Relaxed structures from a DFT study of Cu(Me-amd) adsorbed on Cu(111)

They can include metastable forms and reference structures, such as a clean host or a free molecule. Learned potentials proposed many of the starting structures, and made any amorphous part.

A slab (C4Cu65H9N2), relaxed in rev-vdW-DF2 with the first 32 atoms held:
80
Lattice="10.2041 0 0 -5.102 8.837 0 0 0 25" pbc="T T F"
Cu 1.276 0.736 6
Cu 3.826 0.736 6
Cu 6.378 0.736 6
Cu 8.929 0.736 6
Cu 0 2.946 6
Cu 2.551 2.946 6
Cu 5.102 2.946 6
Cu 7.653 2.946 6
Cu -1.276 5.155 6
Cu 1.275 5.155 6
Cu 3.826 5.155 6
Cu 6.378 5.155 6
Cu -2.551 7.364 6
Cu 0 7.364 6
Cu 2.551 7.364 6
Cu 5.102 7.364 6
Cu 0 0 8.083
Cu 2.551 0 8.083
Cu 5.102 0 8.083
Cu 7.653 0 8.083
Cu -1.276 2.209 8.083
Cu 1.275 2.209 8.083
Cu 3.826 2.209 8.083
Cu 6.378 2.209 8.083
Cu -2.551 4.418 8.083
Cu 0 4.418 8.083
Cu 2.551 4.418 8.083
Cu 5.102 4.418 8.083
Cu -3.827 6.628 8.083
Cu -1.276 6.628 8.083
Cu 1.276 6.628 8.083
Cu 3.826 6.628 8.083
Cu -0.016 1.502 10.131
Cu 7.611 1.483 10.148
Cu -1.285 3.705 10.125
Cu 6.31 3.7 10.145
Cu -0.03 5.914 10.15
Cu 2.505 5.893 10.124
Cu 5.065 5.902 10.136
Cu 3.795 8.101 10.119
Cu 2.528 1.485 10.152
Cu 5.1 1.503 10.24
Cu 1.229 3.689 10.17
Cu 3.81 3.668 10.189
Cu -2.574 5.907 10.151
Cu -3.857 8.12 10.156
Cu -1.299 8.124 10.15
Cu 1.243 8.155 10.19
Cu 8.958 0.682 12.107
Cu 7.602 3.063 12.076
Cu 1.241 0.748 12.235
Cu 3.77 0.738 12.209
Cu 2.466 2.948 12.2
Cu -1.302 5.186 12.228
Cu 1.222 5.156 12.211
Cu 3.767 5.184 12.167
Cu 6.337 5.213 12.185
Cu 2.523 7.341 12.172
Cu -2.581 7.385 12.222
Cu -0.037 7.379 12.21
Cu 5.074 7.362 12.206
Cu -0.099 2.928 12.347
Cu 6.392 0.748 12.406
Cu 5.068 2.967 12.408
Cu 8.317 1.949 13.989
N 5.114 2.837 14.413
H 4.133 4.688 14.441
N 6.585 1.024 14.502
H 2.544 8.056 14.636
C 5.689 1.877 15.105
C 4.313 3.839 15.12
C 1.793 8.609 15.22
H 0.902 7.962 15.305
H 3.325 3.445 15.417
H 4.83 4.239 16.008
H 2.21 8.779 16.227
C 5.379 1.65 16.566
H 4.926 0.654 16.692
H 4.683 2.388 16.968
H 6.297 1.665 17.171

A slab (C4Cu65H9N2), relaxed in rev-vdW-DF2 with the first 32 atoms held:
80
Lattice="10.2041 0 0 -5.102 8.837 0 0 0 25" pbc="T T F"
Cu 1.276 0.736 6
Cu 3.826 0.736 6
Cu 6.378 0.736 6
Cu 8.929 0.736 6
Cu 0 2.946 6
Cu 2.551 2.946 6
Cu 5.102 2.946 6
Cu 7.653 2.946 6
Cu -1.276 5.155 6
Cu 1.275 5.155 6
Cu 3.826 5.155 6
Cu 6.378 5.155 6
Cu -2.551 7.364 6
Cu 0 7.364 6
Cu 2.551 7.364 6
Cu 5.102 7.364 6
Cu 0 0 8.083
Cu 2.551 0 8.083
Cu 5.102 0 8.083
Cu 7.653 0 8.083
Cu -1.276 2.209 8.083
Cu 1.275 2.209 8.083
Cu 3.826 2.209 8.083
Cu 6.378 2.209 8.083
Cu -2.551 4.418 8.083
Cu 0 4.418 8.083
Cu 2.551 4.418 8.083
Cu 5.102 4.418 8.083
Cu -3.827 6.628 8.083
Cu -1.276 6.628 8.083
Cu 1.276 6.628 8.083
Cu 3.826 6.628 8.083
Cu -0.027 1.495 10.145
Cu 2.515 1.494 10.138
Cu 7.633 1.5 10.129
Cu -1.306 3.708 10.143
Cu 1.246 3.704 10.145
Cu -0.035 5.909 10.145
Cu 2.516 5.907 10.141
Cu 5.074 5.905 10.144
Cu -1.308 8.116 10.131
Cu 1.241 8.113 10.126
Cu 5.067 1.518 10.177
Cu 3.821 3.68 10.205
Cu 6.32 3.679 10.198
Cu -2.581 5.908 10.153
Cu -3.852 8.118 10.157
Cu 3.792 8.118 10.15
Cu 6.417 0.765 12.123
Cu 3.732 0.748 12.165
Cu 1.223 0.759 12.216
Cu 8.916 0.759 12.203
Cu -0.037 2.973 12.219
Cu 2.488 2.964 12.201
Cu 7.647 2.977 12.196
Cu -1.311 5.174 12.217
Cu 1.231 5.179 12.206
Cu 3.773 5.196 12.174
Cu 6.351 5.188 12.188
Cu -2.583 7.385 12.244
Cu -0.051 7.373 12.208
Cu 2.507 7.385 12.215
Cu 5.066 7.388 12.207
Cu 5.064 2.922 12.551
Cu 5.134 0.166 13.998
N 5.218 3.202 14.532
H 3.808 4.752 14.487
H 5.449 5.324 14.861
C 4.736 4.492 15.027
N 6.148 1.18 15.227
C 6.013 2.502 15.354
H 8.204 0.827 15.698
H 2.038 8.245 15.729
C 7.191 0.478 15.971
H 4.48 4.457 16.1
H 6.755 4.289 16.349
H 7.853 2.897 16.383
C 6.797 3.2 16.444
H 7.067 0.583 17.063
H 6.436 2.918 17.446

A slab (C4Cu65H9N2), relaxed in rev-vdW-DF2 with the first 32 atoms held:
80
Lattice="10.2041 0 0 -5.102 8.837 0 0 0 25" pbc="T T F"
Cu 1.276 0.736 6
Cu 3.826 0.736 6
Cu 6.378 0.736 6
Cu 8.929 0.736 6
Cu 0 2.946 6
Cu 2.551 2.946 6
Cu 5.102 2.946 6
Cu 7.653 2.946 6
Cu -1.276 5.155 6
Cu 1.275 5.155 6
Cu 3.826 5.155 6
Cu 6.378 5.155 6
Cu -2.551 7.364 6
Cu 0 7.364 6
Cu 2.551 7.364 6
Cu 5.102 7.364 6
Cu 0 0 8.083
Cu 2.551 0 8.083
Cu 5.102 0 8.083
Cu 7.653 0 8.083
Cu -1.276 2.209 8.083
Cu 1.275 2.209 8.083
Cu 3.826 2.209 8.083
Cu 6.378 2.209 8.083
Cu -2.551 4.418 8.083
Cu 0 4.418 8.083
Cu 2.551 4.418 8.083
Cu 5.102 4.418 8.083
Cu -3.827 6.628 8.083
Cu -1.276 6.628 8.083
Cu 1.276 6.628 8.083
Cu 3.826 6.628 8.083
Cu -0.037 1.487 10.143
Cu 2.519 1.485 10.145
Cu 1.242 3.687 10.13
Cu 6.352 3.7 10.144
Cu 2.524 5.915 10.126
Cu 5.073 5.914 10.142
Cu -3.86 8.115 10.146
Cu -1.311 8.121 10.137
Cu 1.247 8.122 10.131
Cu 3.795 8.122 10.144
Cu 5.075 1.486 10.158
Cu 7.624 1.491 10.153
Cu -1.301 3.733 10.198
Cu 3.795 3.703 10.15
Cu -2.551 5.897 10.206
Cu -0.056 5.899 10.177
Cu 1.273 5.109 12.125
Cu 1.234 0.755 12.219
Cu 3.781 0.771 12.216
Cu 6.344 0.753 12.245
Cu 8.896 0.759 12.217
Cu -0.029 2.936 12.197
Cu 2.526 2.946 12.203
Cu 5.065 2.966 12.207
Cu 7.612 2.953 12.188
Cu 3.789 5.183 12.215
Cu 6.318 5.18 12.177
Cu -2.598 7.409 12.202
Cu -0.057 7.442 12.163
Cu 2.521 7.406 12.205
Cu 5.061 7.391 12.206
Cu -1.27 5.2 12.556
Cu 1.151 6.531 13.995
N -1.419 4.912 14.536
H 6.732 5.332 14.502
H 7.081 3.627 14.862
C 7.432 4.664 15.035
N 0.797 5.142 15.225
C -0.408 4.583 15.354
H 2.154 3.555 15.687
H 2.828 5.194 15.721
C 1.936 4.603 15.964
H 7.336 4.893 16.11
H -1.561 3.029 16.348
H 0.197 2.798 16.378
C -0.604 3.549 16.442
H 1.786 4.651 17.056
H -0.544 4.002 17.444

A slab (C4Cu65H9N2), relaxed in rev-vdW-DF2 with the first 32 atoms held:
80
Lattice="10.2041 0 0 -5.102 8.837 0 0 0 25" pbc="T T F"
Cu 1.276 0.736 6
Cu 3.826 0.736 6
Cu 6.378 0.736 6
Cu 8.929 0.736 6
Cu 0 2.946 6
Cu 2.551 2.946 6
Cu 5.102 2.946 6
Cu 7.653 2.946 6
Cu -1.276 5.155 6
Cu 1.275 5.155 6
Cu 3.826 5.155 6
Cu 6.378 5.155 6
Cu -2.551 7.364 6
Cu 0 7.364 6
Cu 2.551 7.364 6
Cu 5.102 7.364 6
Cu 0 0 8.083
Cu 2.551 0 8.083
Cu 5.102 0 8.083
Cu 7.653 0 8.083
Cu -1.276 2.209 8.083
Cu 1.275 2.209 8.083
Cu 3.826 2.209 8.083
Cu 6.378 2.209 8.083
Cu -2.551 4.418 8.083
Cu 0 4.418 8.083
Cu 2.551 4.418 8.083
Cu 5.102 4.418 8.083
Cu -3.827 6.628 8.083
Cu -1.276 6.628 8.083
Cu 1.276 6.628 8.083
Cu 3.826 6.628 8.083
Cu -0.035 1.491 10.142
Cu 2.521 1.493 10.148
Cu 5.073 1.482 10.136
Cu 1.242 3.702 10.141
Cu 3.793 3.704 10.129
Cu -2.574 5.914 10.137
Cu -0.031 5.905 10.147
Cu 2.522 5.908 10.142
Cu 5.07 5.91 10.128
Cu -1.307 8.114 10.145
Cu 1.25 8.116 10.147
Cu 7.615 1.522 10.198
Cu -1.341 3.688 10.205
Cu 6.368 3.689 10.181
Cu -3.863 8.113 10.156
Cu 3.796 8.115 10.153
Cu 5.028 2.906 12.141
Cu 3.774 0.739 12.206
Cu 6.331 0.728 12.199
Cu 8.9 0.739 12.183
Cu 1.24 0.753 12.207
Cu -0.018 2.969 12.177
Cu 2.509 2.97 12.213
Cu -1.303 5.196 12.203
Cu 1.242 5.177 12.206
Cu 3.783 5.198 12.205
Cu 6.367 5.235 12.158
Cu -2.581 7.4 12.218
Cu -0.035 7.382 12.218
Cu 2.511 7.383 12.216
Cu 5.063 7.375 12.251
Cu 7.574 2.986 12.557
Cu 5.168 4.358 14.002
N 7.687 2.661 14.534
H -0.455 3.041 14.521
H 9.363 1.337 14.849
C -1.171 2.379 15.037
N 5.47 2.933 15.206
C 6.664 2.351 15.342
H 4.076 1.377 15.66
H 3.439 3.031 15.69
C 4.316 2.42 15.939
H -1.078 2.588 16.116
H 7.772 0.762 16.333
H 6.008 0.587 16.372
C 6.832 1.313 16.431
H 4.461 2.465 17.032
H 6.792 1.769 17.433
